Relaxed crystal structures

ScGeSe (P4/nmm), relaxed in r2SCAN+rVV10:
{"group": "P4/nmm", "origin": 2, "cell": {"a": 3.687, "c": 8.556}, "sites": [["Sc", "2c", 0.25, 0.25, 0.2815], ["Ge", "2a", 0.75, 0.25, 0], ["Se", "2c", 0.25, 0.25, 0.6232]]}

Ca2GeS3 (P-3m1), relaxed in r2SCAN+rVV10:
{"group": "P-3m1", "cell": {"a": 3.959, "c": 9.708}, "sites": [["Ca", "2d", "1/3", "2/3", 0.3299], ["Ge", "1a", 0, 0, 0], ["S", "1b", 0, 0, 0.5], ["S", "2d", "1/3", "2/3", 0.8404]]}

KYGeS3 (P21/m), relaxed in r2SCAN+rVV10:
{"group": "P2_1/m", "cell": {"a": 9.619, "b": 3.942, "c": 7.848, "beta": 94.43}, "sites": [["K", "2e", 0.1981, 0.75, 0.5951], ["Y", "2e", 0.1645, 0.25, 0.0912], ["Ge", "2e", 0.4772, 0.75, 0.2327], ["S", "2e", 0.0021, 0.75, 0.2133], ["S", "2e", 0.3311, 0.75, 0.9764], ["S", "2e", 0.3572, 0.25, 0.3604]]}

KLiY2Ge2S6 (R-3), relaxed in r2SCAN+rVV10:
{"group": "R-3", "cell": {"a": 6.609, "c": 23.071}, "sites": [["K", "3a", 0, 0, 0], ["Li", "3b", 0, 0, 0.5], ["Y", "6c", 0, 0, 0.1732], ["Ge", "6c", 0, 0, 0.3818], ["S", "18f", 0.3248, 0.0122, 0.4329]]}

CsLiY2Ge2S6 (R-3), relaxed in r2SCAN+rVV10:
{"group": "R-3", "cell": {"a": 6.589, "c": 25.914}, "sites": [["Cs", "3a", 0, 0, 0], ["Li", "3b", 0, 0, 0.5], ["Y", "6c", 0, 0, 0.1708], ["Ge", "6c", 0, 0, 0.3958], ["S", "18f", 0.323, 0.0085, 0.44]]}

KYGeS3 (Pnma), relaxed in r2SCAN+rVV10:
{"group": "Pnma", "cell": {"a": 8.678, "b": 3.921, "c": 17.77}, "sites": [["K", "4c", 0.1169, 0.25, 0.4096], ["Y", "4c", 0.1046, 0.25, 0.082], ["Ge", "4c", 0.317, 0.75, 0.2263], ["S", "4c", 0.8916, 0.75, 0.0731], ["S", "4c", 0.3287, 0.75, 0.0897], ["S", "4c", 0.1369, 0.25, 0.2346]]}

KLiY2Ge2S6 (P-1), relaxed in r2SCAN+rVV10:
{"group": "P-1", "cell": {"a": 6.753, "b": 6.996, "c": 7.547, "alpha": 98.3, "beta": 98.23, "gamma": 121.57}, "sites": [["K", "1b", 0, 0, 0.5], ["Li", "1e", 0.5, 0.5, 0], ["Y", "2i", 0.8433, 0.1744, 0.0032], ["Ge", "2i", 0.6277, 0.3155, 0.3842], ["S", "2i", 0.8808, 0.5537, 0.2028], ["S", "2i", 0.5757, 0.9608, 0.2355], ["S", "2i", 0.2542, 0.2341, 0.1981]]}

KYGeS3 (Pnma), relaxed in r2SCAN+rVV10:
{"group": "Pnma", "cell": {"a": 11.728, "b": 3.937, "c": 13.096}, "sites": [["K", "4c", 0.1227, 0.25, 0.4031], ["Y", "4c", 0.1181, 0.25, 0.0729], ["Ge", "4c", 0.3411, 0.75, 0.2149], ["S", "4c", 0.1136, 0.75, 0.9301], ["S", "4c", 0.1384, 0.75, 0.2198], ["S", "4c", 0.3532, 0.25, 0.0917]]}

NaYGeS3 (P21/m), relaxed in r2SCAN+rVV10:
{"group": "P2_1/m", "cell": {"a": 9.853, "b": 3.898, "c": 7.037, "beta": 90.62}, "sites": [["Na", "2e", 0.1667, 0.75, 0.5853], ["Y", "2e", 0.1632, 0.25, 0.0865], ["Ge", "2e", 0.4621, 0.75, 0.2423], ["S", "2e", 0.0005, 0.75, 0.2339], ["S", "2e", 0.3281, 0.75, 0.948], ["S", "2e", 0.3338, 0.25, 0.3894]]}

KLiY2Ge2S6 (P21/m), relaxed in r2SCAN+rVV10:
{"group": "P2_1/m", "cell": {"a": 8.307, "b": 3.906, "c": 17.138, "beta": 88.58}, "sites": [["K", "2e", 0.1139, 0.25, 0.4128], ["Li", "2e", 0.6744, 0.25, 0.0949], ["Y", "2e", 0.1265, 0.25, 0.0797], ["Y", "2e", 0.6048, 0.25, 0.4109], ["Ge", "2e", 0.3423, 0.75, 0.2225], ["Ge", "2e", 0.8384, 0.75, 0.2599], ["S", "2e", 0.8865, 0.75, 0.0793], ["S", "2e", 0.3584, 0.75, 0.0813], ["S", "2e", 0.1518, 0.25, 0.2348], ["S", "2e", 0.3865, 0.75, 0.4272], ["S", "2e", 0.8322, 0.75, 0.4034], ["S", "2e", 0.649, 0.25, 0.2484]]}

LiLaGeS3 (Pnma), relaxed in r2SCAN+rVV10:
{"group": "Pnma", "cell": {"a": 7.478, "b": 3.981, "c": 16.909}, "sites": [["Li", "4c", 0.0996, 0.25, 0.417], ["La", "4c", 0.0607, 0.25, 0.1113], ["Ge", "4c", 0.4002, 0.75, 0.247], ["S", "4c", 0.8237, 0.75, 0.0502], ["S", "4c", 0.3597, 0.75, 0.1142], ["S", "4c", 0.215, 0.25, 0.2766]]}

RbLiY2Ge2S6 (P21/m), relaxed in r2SCAN+rVV10:
{"group": "P2_1/m", "cell": {"a": 9.16, "b": 3.835, "c": 17.216, "beta": 82.95}, "sites": [["Rb", "2e", 0.1581, 0.25, 0.3803], ["Li", "2e", 0.762, 0.25, 0.1202], ["Y", "2e", 0.1417, 0.25, 0.0603], ["Y", "2e", 0.6315, 0.25, 0.4222], ["Ge", "2e", 0.4387, 0.75, 0.1289], ["Ge", "2e", 0.8864, 0.75, 0.281], ["S", "2e", 0.9313, 0.75, 0.0922], ["S", "2e", 0.3361, 0.75, 0.0092], ["S", "2e", 0.2894, 0.25, 0.1868], ["S", "2e", 0.4276, 0.75, 0.4189], ["S", "2e", 0.8466, 0.75, 0.4218], ["S", "2e", 0.7233, 0.25, 0.2631]]}

KLiY2Ge2S6 (P21/m), relaxed in r2SCAN+rVV10:
{"group": "P2_1/m", "cell": {"a": 8.972, "b": 3.828, "c": 17.097, "beta": 83.11}, "sites": [["K", "2e", 0.1599, 0.25, 0.3859], ["Li", "2e", 0.7523, 0.25, 0.119], ["Y", "2e", 0.1389, 0.25, 0.0637], ["Y", "2e", 0.6345, 0.25, 0.4219], ["Ge", "2e", 0.4371, 0.75, 0.1362], ["Ge", "2e", 0.8934, 0.75, 0.2792], ["S", "2e", 0.9241, 0.75, 0.0918], ["S", "2e", 0.3372, 0.75, 0.0148], ["S", "2e", 0.2842, 0.25, 0.1939], ["S", "2e", 0.4247, 0.75, 0.418], ["S", "2e", 0.8554, 0.75, 0.4216], ["S", "2e", 0.7257, 0.25, 0.2626]]}

KLiY2Ge2S6 (P21/m), relaxed in r2SCAN+rVV10:
{"group": "P2_1/m", "cell": {"a": 9.803, "b": 3.881, "c": 14.515, "beta": 91.02}, "sites": [["K", "2e", 0.1839, 0.75, 0.5469], ["Li", "2e", 0.1429, 0.75, 0.029], ["Y", "2e", 0.1867, 0.25, 0.2763], ["Y", "2e", 0.8578, 0.75, 0.1901], ["Ge", "2e", 0.4831, 0.75, 0.3556], ["Ge", "2e", 0.5583, 0.25, 0.1131], ["S", "2e", 0.0218, 0.75, 0.3462], ["S", "2e", 0.3566, 0.75, 0.2129], ["S", "2e", 0.3569, 0.25, 0.4242], ["S", "2e", 1.0225, 0.25, 0.1173], ["S", "2e", 0.692, 0.25, 0.2537], ["S", "2e", 0.6907, 0.75, 0.0412]]}

KLiY2Ge2S6 (P21/m), relaxed in r2SCAN+rVV10:
{"group": "P2_1/m", "cell": {"a": 12.004, "b": 3.905, "c": 14.115, "beta": 120.82}, "sites": [["K", "2e", 0.8035, 0.75, 0.4361], ["Li", "2e", 0.7619, 0.75, 0.8944], ["Y", "2e", 0.8843, 0.25, 0.2051], ["Y", "2e", 0.1976, 0.75, 0.2907], ["Ge", "2e", 0.5805, 0.75, 0.0931], ["Ge", "2e", 0.491, 0.25, 0.3649], ["S", "2e", 0.0183, 0.75, 0.3588], ["S", "2e", 0.7495, 0.75, 0.0568], ["S", "2e", 0.6661, 0.25, 0.2231], ["S", "2e", 0.0647, 0.25, 0.1461], ["S", "2e", 0.3508, 0.25, 0.4367], ["S", "2e", 0.3813, 0.75, 0.2324]]}

LiYGeS3 (P21/m), relaxed in r2SCAN+rVV10:
{"group": "P2_1/m", "cell": {"a": 11.596, "b": 3.863, "c": 6.532, "beta": 108.75}, "sites": [["Li", "2e", 0.7187, 0.75, 0.186], ["Y", "2e", 0.853, 0.25, 0.8577], ["Ge", "2e", 0.567, 0.75, 0.66], ["S", "2e", 0.92, 0.75, 0.159], ["S", "2e", 0.7412, 0.75, 0.5601], ["S", "2e", 0.6237, 0.25, 0.9194]]}

KLiY2Ge2S6 (P21/m), relaxed in PBEsol:
{"group": "P2_1/m", "cell": {"a": 16.897, "b": 3.862, "c": 18.584, "beta": 114.42}, "sites": [["K", "2e", 0.0137, 0.25, 0.4079], ["K", "2e", 0.5182, 0.25, 0.4168], ["Li", "2e", 0.1786, 0.25, 0.0937], ["Li", "2e", 0.6155, 0.25, 0.1035], ["Y", "2e", 0.2573, 0.25, 0.4013], ["Y", "2e", 0.3814, 0.25, 0.0818], ["Y", "2e", 0.7645, 0.25, 0.4218], ["Y", "2e", 0.8211, 0.25, 0.0753], ["Ge", "2e", 0.2063, 0.25, 0.738], ["Ge", "2e", 0.452, 0.25, 0.7628], ["Ge", "2e", 0.6888, 0.25, 0.7435], ["Ge", "2e", 0.9919, 0.25, 0.8006], ["S", "2e", 0.0755, 0.25, 0.94], ["S", "2e", 0.13, 0.25, 0.5928], ["S", "2e", 0.2095, 0.25, 0.2398], ["S", "2e", 0.2924, 0.25, 0.9214], ["S", "2e", 0.3373, 0.25, 0.5659], ["S", "2e", 0.4532, 0.25, 0.239], ["S", "2e", 0.5019, 0.25, 0.9076], ["S", "2e", 0.6308, 0.25, 0.5983], ["S", "2e", 0.6967, 0.25, 0.2572], ["S", "2e", 0.7323, 0.25, 0.9155], ["S", "2e", 0.8443, 0.25, 0.5835], ["S", "2e", 0.93, 0.25, 0.2279]]}

KLiY2Ge2S6 (P21/m), relaxed in r2SCAN+rVV10:
{"group": "P2_1/m", "cell": {"a": 17.151, "b": 3.877, "c": 18.797, "beta": 114.76}, "sites": [["K", "2e", 0.0124, 0.25, 0.4034], ["K", "2e", 0.5186, 0.25, 0.4154], ["Li", "2e", 0.1824, 0.25, 0.0956], ["Li", "2e", 0.6206, 0.25, 0.1063], ["Y", "2e", 0.2576, 0.25, 0.4017], ["Y", "2e", 0.3824, 0.25, 0.0813], ["Y", "2e", 0.7662, 0.25, 0.4238], ["Y", "2e", 0.8219, 0.25, 0.0746], ["Ge", "2e", 0.1992, 0.25, 0.7316], ["Ge", "2e", 0.4506, 0.25, 0.7651], ["Ge", "2e", 0.6858, 0.25, 0.7396], ["Ge", "2e", 0.987, 0.25, 0.8099], ["S", "2e", 0.0789, 0.25, 0.9463], ["S", "2e", 0.127, 0.25, 0.5882], ["S", "2e", 0.2141, 0.25, 0.2413], ["S", "2e", 0.2913, 0.25, 0.9215], ["S", "2e", 0.3356, 0.25, 0.5652], ["S", "2e", 0.4591, 0.25, 0.2385], ["S", "2e", 0.5007, 0.25, 0.9078], ["S", "2e", 0.6296, 0.25, 0.5965], ["S", "2e", 0.7054, 0.25, 0.26], ["S", "2e", 0.7297, 0.25, 0.9154], ["S", "2e", 0.8443, 0.25, 0.5854], ["S", "2e", 0.9415, 0.25, 0.2235]]}
